Relaxed point defects in BaCu5P3 (Cmcm)

Each is one defect in a periodic cell, named by the atoms that it adds and removes. Nearby atoms may have rearranged, and its site needn't be the most stable one. Unless it was free, the lattice is the bulk crystal's, which may come from another functional.

One interstitial H atom (Ba4Cu20HP12), relaxed in r2SCAN with the lattice free:
37
Lattice="-1.9333 -6.1292 -0.0025 3.8715 -0.0064 -11.9807 15.499 -0.02 -23.9571" pbc="T T T"
Cu 17.42 -0.676 -31.72
Cu 15.476 -2.344 -30.718
P 15.485 -4.667 -30.462
P 13.562 -4.791 -27.06
Ba 15.479 -2.054 -26.965
Cu 11.57 -5.181 -25.812
H 13.562 -0.881 -25.36
Cu 13.597 -3.997 -24.894
P 13.542 -1.862 -24.241
P 11.593 -4.737 -23.514
Cu 11.501 -2.386 -23.222
Cu 13.534 -0.657 -22.237
Ba 9.673 -4.1 -20.965
P 11.6 -1.402 -20.968
Cu 9.672 -0.651 -19.708
Cu 7.733 -2.329 -18.744
P 7.727 -4.644 -18.473
Cu 9.677 -6.126 -18.007
P 9.672 -1.484 -17.505
Cu 9.683 -3.796 -17.239
Cu 7.723 -5.492 -16.272
P 5.764 -4.714 -15.02
Ba 7.74 -2.015 -14.998
Cu 3.89 -5.505 -13.742
Cu 5.764 -3.798 -12.777
P 5.801 -1.477 -12.49
Cu 5.741 -6.098 -11.853
Cu 1.995 -6.081 -11.763
P 3.877 -4.633 -11.504
Cu 3.96 -2.314 -11.212
Cu 5.817 -0.693 -10.203
Ba 1.918 -4.061 -9.008
P 3.872 -1.376 -8.982
Cu 1.921 -6.115 -6.025
P 1.925 -1.481 -5.533
Cu 1.92 -3.791 -5.241
Cu -0.008 -5.497 -4.285
